Relaxed surfaces of AlZn2 (I4/mmm)

Miller indices refer to the conventional cell with roughly a = 2.8 Å, c = 11.7 Å. A slab's termination, or an adsorbate's site, needn't be the most stable one. Unless it was free, the lattice is the bulk crystal's, which may come from another functional.

A (103) slab (4 Al and 8 Zn atoms), relaxed in r2SCAN:
12
Lattice="2.7724 0 0 -1.3862 7.1876 0 0 0 20.7514" pbc="T T F"
Zn 1.391 0.837 6.934
Zn 0.007 3.157 6.968
Al 1.393 5.624 6.991
Zn 0.005 1.568 9.249
Al 1.387 3.983 9.252
Zn 0.005 6.421 9.26
Al 1.385 2.372 11.5
Zn -0.005 4.787 11.503
Zn 1.381 7.122 11.491
Al 1.379 0.731 13.761
Zn -0.007 3.198 13.783
Zn 1.381 5.518 13.817

A (103) slab with Cl added as an adsorbate (12 Al, 1 Cl and 24 Zn atoms), relaxed in r2SCAN with the first 18 atoms held:
37
Lattice="-4.1586 7.1876 0 -4.1586 -7.1876 0 0 0 20.7514" pbc="T T F"
Zn -4.152 -4.031 5.718
Al -5.538 -1.564 5.741
Al -2.765 -1.564 5.741
Zn -6.926 0.837 5.684
Zn -4.154 0.837 5.684
Zn -1.381 0.837 5.684
Zn -5.538 3.157 5.718
Zn -2.766 3.157 5.718
Al -4.152 5.624 5.741
Zn -4.154 -5.619 7.999
Al -5.544 -3.204 8.002
Al -2.771 -3.204 8.002
Zn -6.926 -0.767 8.01
Zn -4.153 -0.767 8.01
Zn -1.381 -0.767 8.01
Zn -5.54 1.568 7.999
Zn -2.768 1.568 7.999
Al -4.158 3.983 8.002
Zn -6.928 -2.372 10.262
Zn -1.384 -2.372 10.261
Zn -4.156 -2.349 10.25
Zn -5.522 -0.017 10.273
Zn -2.787 -0.017 10.273
Al -6.922 2.384 10.273
Al -4.155 2.352 10.344
Al -1.388 2.384 10.273
Zn -4.155 7.157 10.263
Zn -4.155 -3.923 12.526
Al -6.904 0.804 12.512
Al -1.405 0.804 12.512
Zn -5.515 -1.573 12.583
Zn -2.796 -1.573 12.583
Zn -5.545 3.251 12.57
Zn -2.765 3.251 12.57
Zn -4.156 5.567 12.574
Al -4.155 0.85 13.221
Cl -4.155 0.899 15.369

A (103) slab with Cl added as an adsorbate (12 Al, 1 Cl and 24 Zn atoms), relaxed in r2SCAN with the first 18 atoms held:
37
Lattice="-4.1586 7.1876 0 -4.1586 -7.1876 0 0 0 20.7514" pbc="T T F"
Zn -4.152 -4.031 5.718
Al -5.538 -1.564 5.741
Al -2.765 -1.564 5.741
Zn -6.926 0.837 5.684
Zn -4.154 0.837 5.684
Zn -1.381 0.837 5.684
Zn -5.538 3.157 5.718
Zn -2.766 3.157 5.718
Al -4.152 5.624 5.741
Zn -4.154 -5.619 7.999
Al -5.544 -3.204 8.002
Al -2.771 -3.204 8.002
Zn -6.926 -0.767 8.01
Zn -4.153 -0.767 8.01
Zn -1.381 -0.767 8.01
Zn -5.54 1.568 7.999
Zn -2.768 1.568 7.999
Al -4.158 3.983 8.002
Zn -6.921 -2.38 10.237
Zn -1.391 -2.38 10.237
Zn -4.156 -2.325 10.215
Zn -5.555 -0.016 10.236
Zn -2.755 -0.016 10.236
Al -6.938 2.362 10.336
Al -4.155 2.377 10.268
Al -1.372 2.362 10.335
Zn -4.155 7.17 10.453
Zn -4.156 -3.75 12.453
Al -4.155 0.804 12.536
Zn -4.155 5.473 12.529
Zn -5.589 -1.584 12.586
Zn -2.721 -1.584 12.586
Zn -5.549 3.214 12.561
Zn -2.761 3.214 12.561
Al -6.879 0.769 12.67
Al -1.431 0.769 12.669
Cl -4.155 -6.074 14.589

A (103) slab with OH added as an adsorbate (12 Al, 1 H, 1 O and 24 Zn atoms), relaxed in r2SCAN with the first 18 atoms held:
38
Lattice="-4.1586 7.1876 0 -4.1586 -7.1876 0 0 0 20.7514" pbc="T T F"
Zn -4.152 -4.031 5.718
Al -5.538 -1.564 5.741
Al -2.765 -1.564 5.741
Zn -6.926 0.837 5.684
Zn -4.154 0.837 5.684
Zn -1.381 0.837 5.684
Zn -5.538 3.157 5.718
Zn -2.766 3.157 5.718
Al -4.152 5.624 5.741
Zn -4.154 -5.619 7.999
Al -5.544 -3.204 8.002
Al -2.771 -3.204 8.002
Zn -6.926 -0.767 8.01
Zn -4.153 -0.767 8.01
Zn -1.381 -0.767 8.01
Zn -5.54 1.568 7.999
Zn -2.768 1.568 7.999
Al -4.158 3.983 8.002
Zn -6.913 -2.394 10.228
Zn -1.4 -2.394 10.228
Zn -4.156 -2.286 10.181
Zn -5.555 -0.009 10.229
Zn -2.756 -0.01 10.229
Al -6.945 2.358 10.335
Al -4.155 2.388 10.267
Al -1.366 2.358 10.335
Zn -4.155 7.147 10.448
Zn -4.156 -3.625 12.377
Al -4.155 0.802 12.534
Zn -4.155 5.416 12.504
Zn -5.639 -1.56 12.593
Zn -2.672 -1.56 12.594
Al -6.882 0.759 12.64
Al -1.429 0.76 12.64
Zn -5.57 3.188 12.569
Zn -2.741 3.188 12.57
O -4.155 -6.165 13.846
H -4.155 -5.363 14.392

A (103) slab with OH added as an adsorbate (12 Al, 1 H, 1 O and 24 Zn atoms), relaxed in r2SCAN with the first 18 atoms held:
38
Lattice="-4.1586 7.1876 0 -4.1586 -7.1876 0 0 0 20.7514" pbc="T T F"
Zn -4.152 -4.031 5.718
Al -5.538 -1.564 5.741
Al -2.765 -1.564 5.741
Zn -6.926 0.837 5.684
Zn -4.154 0.837 5.684
Zn -1.381 0.837 5.684
Zn -5.538 3.157 5.718
Zn -2.766 3.157 5.718
Al -4.152 5.624 5.741
Zn -4.154 -5.619 7.999
Al -5.544 -3.204 8.002
Al -2.771 -3.204 8.002
Zn -6.926 -0.767 8.01
Zn -4.153 -0.767 8.01
Zn -1.381 -0.767 8.01
Zn -5.54 1.568 7.999
Zn -2.768 1.568 7.999
Al -4.158 3.983 8.002
Zn -6.909 -2.402 10.225
Zn -4.177 -2.402 10.224
Zn -5.541 -0.054 10.212
Al -6.936 2.361 10.244
Al -4.145 2.36 10.244
Zn -1.383 -2.386 10.335
Al -1.382 2.357 10.265
Zn -2.744 -0.084 10.361
Zn -4.179 7.103 10.363
Al -6.891 0.759 12.471
Al -4.19 0.758 12.471
Zn -5.541 3.164 12.516
Zn -4.144 -4.085 12.61
Zn -2.95 -1.827 12.577
Zn -5.542 -1.652 12.587
Al -1.382 0.831 12.611
Zn -2.781 3.102 12.609
Zn -3.976 5.361 12.584
O -1.381 -0.655 13.693
H -1.388 -0.615 14.656

A (103) slab (12 Al and 24 Zn atoms), relaxed in r2SCAN with the first 18 atoms held:
36
Lattice="-4.1586 7.1876 0 -4.1586 -7.1876 0 0 0 20.7514" pbc="T T F"
Zn -4.152 -4.031 5.718
Al -5.538 -1.564 5.741
Al -2.765 -1.564 5.741
Zn -6.926 0.837 5.684
Zn -4.154 0.837 5.684
Zn -1.381 0.837 5.684
Zn -5.538 3.157 5.718
Zn -2.766 3.157 5.718
Al -4.152 5.624 5.741
Zn -4.154 -5.619 7.999
Al -5.544 -3.204 8.002
Al -2.771 -3.204 8.002
Zn -6.926 -0.767 8.01
Zn -4.153 -0.767 8.01
Zn -1.381 -0.767 8.01
Zn -5.54 1.568 7.999
Zn -2.768 1.568 7.999
Al -4.158 3.983 8.002
Zn -6.928 -2.373 10.265
Zn -4.155 -2.375 10.267
Zn -1.383 -2.373 10.265
Zn -5.541 -0.036 10.269
Zn -2.768 -0.036 10.269
Al -6.927 2.382 10.286
Al -4.154 2.383 10.283
Al -1.382 2.382 10.286
Zn -4.155 7.152 10.269
Al -6.927 0.77 12.535
Al -4.155 0.773 12.534
Al -1.382 0.77 12.535
Zn -4.155 -3.969 12.583
Zn -5.54 -1.64 12.617
Zn -2.769 -1.64 12.617
Zn -5.541 3.216 12.579
Zn -2.768 3.216 12.579
Zn -4.155 5.545 12.616
